Relaxed structures: P43212 Cu2S(102) on P63mc CdS(10-10)

1 cell of Cu2S(102) on 2 of CdS(10-10), with [010] along [1-210]; the film is strained by +4.6% and −1.0% in the plane and −2.2% along its normal. The learned potential PET-MAD placed the film on the substrate, for up to three pairs of terminations. DFT then relaxed up to 6 Å on each side of the interface, with the rest of the substrate held and the rest of the film rigid, and the same atoms of each slab alone.

The interface (24 Cd, 56 Cu and 52 S atoms), relaxed in r2SCAN+rVV10:
132
Lattice="4.1492 0 0 0 13.5215 0 0 0 56" pbc="T T F"
S 2.075 4.019 7.366
S 2.075 10.78 7.366
Cd 2.078 6.305 8.118
Cd 2.078 13.066 8.118
Cd 0 3.365 8.606
Cd 0 10.125 8.606
S 0.002 0.775 8.755
S 0.002 7.536 8.755
S 0 4.176 11.071
S 0 10.937 11.071
Cd 0 6.713 11.174
Cd 0 13.474 11.174
S 2.075 0.842 12.298
Cd 2.075 3.383 12.298
S 2.075 7.603 12.298
Cd 2.075 10.144 12.298
Cd 2.075 0.003 14.694
S 2.075 4.223 14.694
Cd 2.075 6.764 14.694
S 2.075 10.984 14.694
S 0 0.842 15.891
Cd 0 3.383 15.891
S 0 7.603 15.891
Cd 0 10.144 15.891
Cd 0 0.003 18.287
S 0 4.223 18.287
Cd 0 6.764 18.287
S 0 10.984 18.287
S 2.075 0.842 19.485
Cd 2.075 3.383 19.485
S 2.075 7.603 19.485
Cd 2.075 10.144 19.485
Cd 2.075 0.003 21.88
S 2.075 4.223 21.88
Cd 2.075 6.764 21.88
S 2.075 10.984 21.88
S 4.146 0.87 23.024
Cd 4.149 10.111 23.032
Cd 0.001 3.41 23.089
S 0.002 7.58 23.076
Cd 4.128 0.055 25.413
S 0.05 11.011 25.41
S 4.115 4.204 25.515
Cd 0.024 6.758 25.483
Cd 2.135 10.203 26.536
S 2.051 0.739 26.638
Cd 2.032 3.241 26.64
S 2.093 7.614 26.648
Cu 2.712 6.428 28.565
Cu 1.439 13.261 28.593
Cu 1.942 8.734 28.851
S 2.126 4.375 29.071
S 1.986 11.135 29.099
Cu 0.065 3.458 29.299
S 0.006 1.202 29.545
Cu 4.066 10.221 29.518
S 4.103 7.886 29.635
Cu 3.413 12.581 30.182
Cu 0.774 5.801 30.314
Cu 2.07 1.279 30.522
Cu 2.873 4.433 31.284
Cu 3.823 8.72 31.723
Cu 0.99 10.966 31.773
Cu 0.045 1.509 32.205
S 2.096 2.579 32.439
Cu 2.192 6.725 32.393
S 3.838 12.668 32.442
S 0.084 5.74 32.567
S 1.79 9.044 32.621
Cu 3.151 10.67 33.44
Cu 1.733 12.9 33.416
Cu 0.515 3.737 33.6
Cu 2.588 2.112 34.581
Cu 1.093 8.711 34.736
Cu 3.805 6.499 34.752
S 1.935 0.136 35.568
S 3.845 10.313 35.589
Cu 1.975 4.486 35.657
S 1.769 6.778 35.742
Cu 4.05 12.601 35.688
S 4.011 3.43 35.771
Cu 3.151 8.387 36.598
Cu 1.733 10.617 36.574
Cu 0.515 1.454 36.758
Cu 2.588 13.351 37.739
Cu 3.805 4.216 37.91
Cu 1.093 6.428 37.894
S 3.845 8.03 38.747
S 1.935 11.374 38.726
Cu 1.975 2.203 38.815
Cu 4.05 10.318 38.846
S 4.011 1.147 38.93
S 1.769 4.495 38.9
Cu 1.733 8.334 39.733
Cu 3.151 6.105 39.756
Cu 0.515 12.693 39.916
Cu 2.588 11.068 40.898
Cu 3.805 1.934 41.069
Cu 1.093 4.146 41.053
S 3.845 5.747 41.906
S 1.935 9.092 41.884
Cu 4.05 8.035 42.004
Cu 1.975 13.442 41.974
S 1.769 2.212 42.059
S 4.011 12.386 42.088
Cu 3.151 3.822 42.915
Cu 1.733 6.052 42.891
Cu 0.515 10.411 43.075
Cu 2.588 8.786 44.056
Cu 1.093 1.863 44.211
Cu 3.805 13.172 44.227
Cu 3.542 5.816 44.891
S 1.537 6.928 44.995
S 3.971 3.539 45.053
Cu 1.907 11.086 45.205
S 1.75 13.424 45.157
S 3.958 10.082 45.279
Cu 3.178 1.54 45.933
Cu 1.886 3.848 46.097
Cu 0.027 8.013 46.379
Cu 2.281 6.423 47.081
Cu 0.878 12.634 47.108
Cu 3.293 10.541 47.401
Cu 3.905 3.499 47.686
S 3.921 1.083 48.141
Cu 1.837 1.982 48.116
Cu 1.457 8.831 48.342
S 1.807 4.41 48.371
Cu 0.207 5.902 48.359
S 3.518 7.896 48.558
Cu 2.944 12.714 48.555
S 1.458 11.111 48.67

The strained slab of P43212 Cu2S(102) alone (56 Cu and 28 S atoms), relaxed in r2SCAN+rVV10:
84
Lattice="4.1492 0 0 0 13.5215 0 0 0 33.6" pbc="T T F"
S 2.322 11.072 6.816
S 2.21 4.283 7.197
Cu 2.978 6.288 7.405
Cu 2.359 8.793 7.401
Cu 1.009 12.713 7.447
S 4.074 1.09 7.486
Cu 0.172 3.365 7.485
Cu 0.291 10.268 7.503
S 0.281 7.864 7.582
Cu 2.027 1.231 8.439
Cu 0.902 5.581 8.593
Cu 3.048 11.995 8.704
Cu 2.973 4.341 9.445
Cu 3.784 8.775 9.626
Cu 4.124 1.847 9.798
Cu 0.961 10.981 9.946
Cu 2.268 6.729 10.452
S 2.034 2.503 10.555
S 0.134 5.761 10.741
S 1.775 9.014 10.704
S 3.783 12.707 10.65
Cu 1.693 12.877 11.53
Cu 3.111 10.647 11.554
Cu 0.475 3.714 11.714
Cu 2.548 2.089 12.695
Cu 1.053 8.688 12.85
Cu 3.765 6.476 12.866
S 1.895 0.113 13.681
S 3.805 10.29 13.703
Cu 1.935 4.463 13.771
Cu 4.01 12.578 13.802
S 3.971 3.407 13.885
S 1.729 6.755 13.856
Cu 3.111 8.364 14.712
Cu 1.693 10.594 14.688
Cu 0.475 1.431 14.872
Cu 2.548 13.328 15.853
Cu 3.765 4.193 16.024
Cu 1.053 6.405 16.008
S 1.895 11.351 16.84
Cu 1.935 2.18 16.929
S 3.805 8.007 16.861
S 3.971 1.124 17.044
S 1.729 4.472 17.014
Cu 4.01 10.295 16.96
Cu 1.693 8.311 17.847
Cu 3.111 6.082 17.87
Cu 0.475 12.67 18.03
Cu 2.548 11.046 19.012
Cu 3.765 1.911 19.183
Cu 1.053 4.123 19.167
S 3.805 5.724 20.02
S 1.895 9.069 19.998
Cu 4.01 8.012 20.118
Cu 1.935 13.419 20.088
S 1.729 2.19 20.173
S 3.971 12.363 20.202
Cu 3.111 3.799 21.029
Cu 1.693 6.029 21.005
Cu 0.475 10.388 21.189
Cu 2.548 8.763 22.17
Cu 1.053 1.84 22.325
Cu 3.765 13.15 22.341
Cu 3.502 5.793 23.005
S 1.497 6.905 23.109
S 3.931 3.516 23.167
Cu 1.867 11.063 23.319
S 1.71 13.401 23.271
S 3.918 10.059 23.393
Cu 3.138 1.517 24.047
Cu 1.846 3.825 24.211
Cu 4.136 7.99 24.493
Cu 2.241 6.4 25.195
Cu 0.839 12.611 25.222
Cu 3.254 10.518 25.515
Cu 3.865 3.476 25.8
Cu 1.798 1.959 26.23
S 3.881 1.06 26.255
S 1.767 4.387 26.485
Cu 0.167 5.879 26.473
Cu 1.417 8.808 26.456
S 3.478 7.873 26.672
Cu 2.904 12.691 26.669
S 1.418 11.088 26.784
